Relaxed surfaces of YCaSc4O8 (Pmn21)

Miller indices refer to the conventional cell with roughly a = 3.1 Å, b = 9.4 Å, c = 11.1 Å. A slab's termination, or an adsorbate's site, needn't be the most stable one. Unless it was free, the lattice is the bulk crystal's, which may come from another functional.

A (010) slab (4 Ca, 32 O, 16 Sc and 4 Y atoms), relaxed in r2SCAN:
56
Lattice="3.1274 0 0 0 11.1262 0 0 0 34.0833" pbc="T T F"
Ca 0 1.755 7.768
O 1.564 3.417 8.16
O 1.564 0.336 8.846
Sc 0 4.304 9.231
O 0 6.319 9.228
Sc 0 9.994 9.271
O 1.564 8.876 9.92
O 0 2.463 10.383
Sc 1.564 6.807 10.379
Sc 1.564 1.215 10.787
O 1.564 4.714 10.789
O 0 10.86 11.187
O 0 7.545 11.912
Y 0 3.833 12.336
Y 1.564 9.332 12.269
O 1.564 2.02 12.748
O 1.564 5.248 13.488
Sc 0 6.727 13.862
O 0 10.256 13.863
Sc 0 1.238 14.031
O 1.564 8.001 14.367
O 0 3.173 14.846
Sc 1.564 9.868 15.354
O 1.564 0.817 15.463
Sc 1.564 4.372 15.456
O 0 5.835 15.814
O 0 9.172 16.65
Ca 1.564 7.249 16.982
Ca 0 1.686 17.101
O 1.564 3.609 17.433
O 1.564 0.272 18.269
O 0 6.38 18.621
Sc 0 9.935 18.627
Sc 0 4.305 18.729
O 1.564 8.737 19.237
O 0 2.438 19.716
Sc 1.564 6.802 20.052
Sc 1.564 1.164 20.221
O 1.564 4.693 20.22
O 0 10.811 20.595
O 0 7.583 21.335
Y 1.564 9.396 21.747
Y 0 3.768 21.814
O 1.564 1.982 22.171
O 1.564 5.297 22.896
Sc 0 6.778 23.297
O 0 10.277 23.295
Sc 0 1.244 23.704
O 1.564 8.026 23.7
O 0 3.313 24.163
Sc 1.564 4.431 24.812
O 1.564 0.756 24.855
Sc 1.564 9.867 24.853
O 0 5.899 25.238
O 0 8.981 25.923
Ca 1.564 7.318 26.315

A (010) slab (4 Ca, 32 O, 16 Sc and 4 Y atoms), relaxed in r2SCAN:
56
Lattice="3.1274 0 0 0 11.1262 0 0 0 34.0938" pbc="T T F"
Y 0 3.76 7.816
O 1.564 2.118 8.106
O 1.564 5.24 8.785
Sc 0 1.179 9.249
O 0 10.316 9.234
Sc 0 6.69 9.308
O 1.564 7.833 9.853
O 0 3.189 10.182
Sc 1.564 9.847 10.407
O 1.564 0.845 10.73
Sc 1.564 4.335 10.8
O 0 5.804 11.141
O 0 9.199 11.949
Ca 0 1.649 12.297
Ca 1.564 7.331 12.251
O 1.564 3.613 12.755
O 1.564 0.307 13.567
O 0 6.403 13.922
Sc 0 9.951 13.858
Sc 0 4.315 14.023
O 1.564 8.783 14.562
O 0 2.484 15.047
Sc 1.564 6.817 15.334
Sc 1.564 1.185 15.462
O 1.564 4.722 15.499
O 0 10.866 15.909
O 0 7.574 16.639
Y 1.564 9.384 16.987
Y 0 3.821 17.107
O 1.564 2.011 17.454
O 1.564 5.303 18.184
Sc 0 6.748 18.632
O 0 10.285 18.595
Sc 0 1.254 18.76
O 1.564 8.047 19.047
O 0 3.219 19.532
Sc 1.564 9.878 20.071
O 1.564 0.84 20.172
Sc 1.564 4.388 20.236
O 0 5.87 20.527
O 0 9.176 21.339
Ca 0 1.768 21.842
Ca 1.564 7.212 21.797
O 1.564 3.636 22.145
O 1.564 0.241 22.953
Sc 0 9.899 23.294
O 0 6.408 23.364
Sc 0 4.283 23.687
O 1.564 8.752 23.912
O 0 2.27 24.241
Sc 1.564 1.127 24.786
Sc 1.564 6.742 24.844
O 1.564 4.752 24.86
O 0 10.803 25.309
O 0 7.681 25.988
Y 1.564 9.323 26.278

A (001) slab (2 Ca, 16 O, 8 Sc and 2 Y atoms), relaxed in r2SCAN with the first 12 atoms held:
28
Lattice="3.1274 0 0 0 9.4294 0 0 0 25.6818" pbc="T T F"
O 1.564 3.163 10.967
Sc 0 1.656 11.342
Sc 1.564 7.83 11.294
Y 0 4.747 11.857
O 1.564 0.352 12.063
O 0 7.156 12.469
O 0 2.634 13.213
O 1.564 5.08 13.662
Ca 0 0.038 13.97
Sc 0 6.389 14.44
Sc 1.564 3.118 14.489
O 1.564 7.837 14.821
O 1.564 7.165 7.895
O 0 4.32 8.483
Ca 1.564 9.301 8.545
Sc 0 6.367 8.799
Sc 1.564 3.173 8.914
O 0 1.609 9.165
O 0 8.312 9.938
O 1.564 5.872 10.487
O 1.564 1.26 15.358
O 0 3.687 15.84
O 0 6.304 16.63
Sc 0 1.647 16.932
Sc 1.564 7.899 16.864
Y 1.564 4.608 17.311
O 0 9.062 17.279
O 1.564 2.525 17.864

A (011) slab (8 Ca, 64 O, 32 Sc and 8 Y atoms), relaxed in r2SCAN with the first 46 atoms held:
112
Lattice="6.2549 0 0 0 14.5844 0 0 0 29.687" pbc="T T F"
Sc 0 11.161 12.194
Sc 3.127 11.161 12.194
O 0 3.525 12.377
O 3.127 3.525 12.377
Y 1.564 7.784 12.818
Y 4.691 7.784 12.818
O 1.564 0.583 13.245
O 4.691 0.583 13.245
Sc 1.564 4.751 13.236
Sc 4.691 4.751 13.236
O 0 9.487 13.452
O 3.127 9.487 13.452
O 1.564 11.807 13.545
O 4.691 11.807 13.545
O 0 6.191 13.731
O 3.127 6.191 13.731
Sc 0 1.976 13.773
Sc 3.127 1.976 13.773
Ca 0 13.51 14.238
Ca 3.127 13.51 14.238
O 1.564 3.236 14.681
O 4.691 3.236 14.681
Sc 1.564 10.175 14.844
Sc 4.691 10.175 14.844
O 1.564 8.115 15.307
O 4.691 8.115 15.307
O 0 1.181 15.729
O 3.127 1.181 15.729
Sc 0 6.829 15.763
Sc 3.127 6.829 15.763
O 1.564 13.179 16.06
O 4.691 13.179 16.06
O 1.564 5.431 16.349
O 4.691 5.431 16.349
O 0 10.468 16.305
O 3.127 10.468 16.305
Y 0 3.582 16.465
Y 3.127 3.582 16.465
Sc 1.564 0.52 16.924
Sc 4.691 0.52 16.924
Sc 0 12.316 17.296
Sc 3.127 12.316 17.296
O 0 7.365 17.805
O 3.127 7.365 17.805
Ca 1.564 9.217 17.777
Ca 4.691 9.217 17.777
Sc 1.564 4.022 8.002
O 1.564 2.024 8.113
O 4.691 1.871 8.198
Sc 3.148 0.752 8.564
Sc 6.234 0.752 8.564
O 0.005 9.983 8.686
O 3.123 9.983 8.686
O 1.564 7.065 8.991
O 4.691 7.108 9.048
O 1.564 13.832 9.095
O 4.691 13.831 9.095
O 0.171 4.335 9.272
O 2.957 4.335 9.272
Y 3.128 12.022 9.361
Y 6.254 12.022 9.361
Sc 1.564 9.019 9.558
Sc 4.691 9.031 9.574
Sc 0 6.295 10.066
Sc 3.127 6.295 10.066
Ca 4.691 3.228 10.226
O 0.016 1.217 10.562
O 3.112 1.217 10.562
Ca 1.564 3.089 10.728
O 1.564 10.967 10.784
O 4.691 10.967 10.783
O 0.007 8.262 11.066
O 3.121 8.262 11.066
Sc 1.564 14.457 11.237
Sc 4.691 14.509 11.251
O 4.691 5.781 11.441
O 1.564 5.833 11.486
O 3.138 13.19 11.538
O 6.245 13.19 11.538
O 1.564 2.495 17.741
O 4.691 2.38 17.871
O 3.153 14.305 18.228
O 6.229 14.305 18.228
Sc 4.691 5.988 18.447
Sc 1.564 5.972 18.452
O 1.564 11.815 18.504
O 4.691 11.789 18.503
O 3.14 4.665 18.689
O 6.243 4.665 18.689
Sc 0.124 2.427 19.403
Sc 3.003 2.427 19.403
O 3.133 9.631 19.529
O 6.249 9.631 19.529
Y 4.691 13.754 19.942
Y 1.564 14.001 20.088
Sc 1.564 10.931 20.436
O 1.564 6.639 20.516
O 4.691 6.639 20.484
Sc 4.691 10.844 20.469
O 1.564 3.356 20.579
O 4.691 3.211 20.653
O 3.301 0.759 20.834
O 6.081 0.759 20.834
O 3.147 12.273 20.79
O 6.236 12.273 20.79
Sc 0.007 8.208 20.954
Sc 3.12 8.208 20.954
Ca 0.003 4.891 21.169
Ca 3.125 4.891 21.169
O 1.564 9.234 21.667
O 4.691 9.205 21.69
Sc 4.691 1.711 21.879

A (021) slab (6 Ca, 48 O, 24 Sc and 6 Y atoms), relaxed in r2SCAN with the first 35 atoms held:
84
Lattice="3.1274 0 0 0 24.1677 0 0 0 28.453" pbc="T T F"
O 0 9.413 12.042
O 0 12.249 11.991
O 0 2.097 12.094
Sc 0 7.298 12.105
O 1.564 18.318 12.056
O 1.564 23.161 12.121
Sc 1.564 10.757 12.205
Ca 1.564 14.025 12.516
O 0 20.887 12.51
O 0 5.326 12.808
Sc 0 17.127 12.979
Sc 1.564 19.9 13.454
O 1.564 7.513 13.587
Y 0 22.959 13.927
O 1.564 16.309 14.058
Sc 0 2.101 14.223
O 1.564 3.464 14.171
Sc 1.564 5.569 14.342
O 1.564 10.81 14.301
O 0 13.877 14.348
O 1.564 0.592 14.367
O 0 18.748 14.438
Ca 0 8.932 14.756
O 1.564 21.427 14.937
Sc 0 11.983 15.22
Sc 1.564 14.793 15.533
O 0 5.413 15.824
Y 1.564 17.812 16.037
O 0 2.005 16.332
O 1.564 8.074 16.397
O 0 16.02 16.435
Sc 0 21.222 16.446
O 0 23.336 16.383
Sc 1.564 0.513 16.546
O 1.564 12.916 16.462
O 0 22.384 7.735
Sc 0 17.573 7.802
O 1.564 4.433 7.857
O 0 19.644 7.904
Sc 1.564 20.953 7.945
Ca 1.564 24.061 8.119
O 0 7.307 8.375
Sc 0 3.374 8.555
O 0 15.731 8.574
Sc 1.564 6.128 8.923
O 1.564 17.796 9.301
Y 0 8.993 9.694
O 1.564 2.484 9.782
Sc 1.564 15.739 9.847
O 1.564 10.837 9.897
Sc 0 12.391 9.965
O 1.564 13.624 10.012
O 1.564 21.103 10.011
O 0 24.135 10.009
O 0 4.931 10.115
Ca 0 19.141 10.42
O 1.564 7.519 10.699
Sc 0 22.24 10.888
Sc 1.564 0.942 11.111
O 0 15.652 11.506
Y 1.564 3.969 11.604
O 0 10.589 16.773
Ca 1.564 3.801 16.873
O 0 19.242 17.085
Sc 0 6.916 17.288
O 1.564 21.496 17.834
Sc 1.564 9.769 17.88
O 1.564 6.038 18.344
Y 0 12.722 18.286
Sc 0 16.024 18.5
O 1.564 17.369 18.539
O 1.564 0.437 18.716
O 0 3.584 18.656
O 1.564 14.575 18.69
O 0 8.499 18.839
Sc 1.564 19.567 18.811
O 1.564 11.433 19.008
Ca 0 22.586 19.09
Sc 0 1.762 19.593
O 0 20.28 19.765
Sc 1.564 4.455 19.934
Y 1.564 7.385 20.224
O 1.564 2.533 20.596
O 0 5.708 20.631
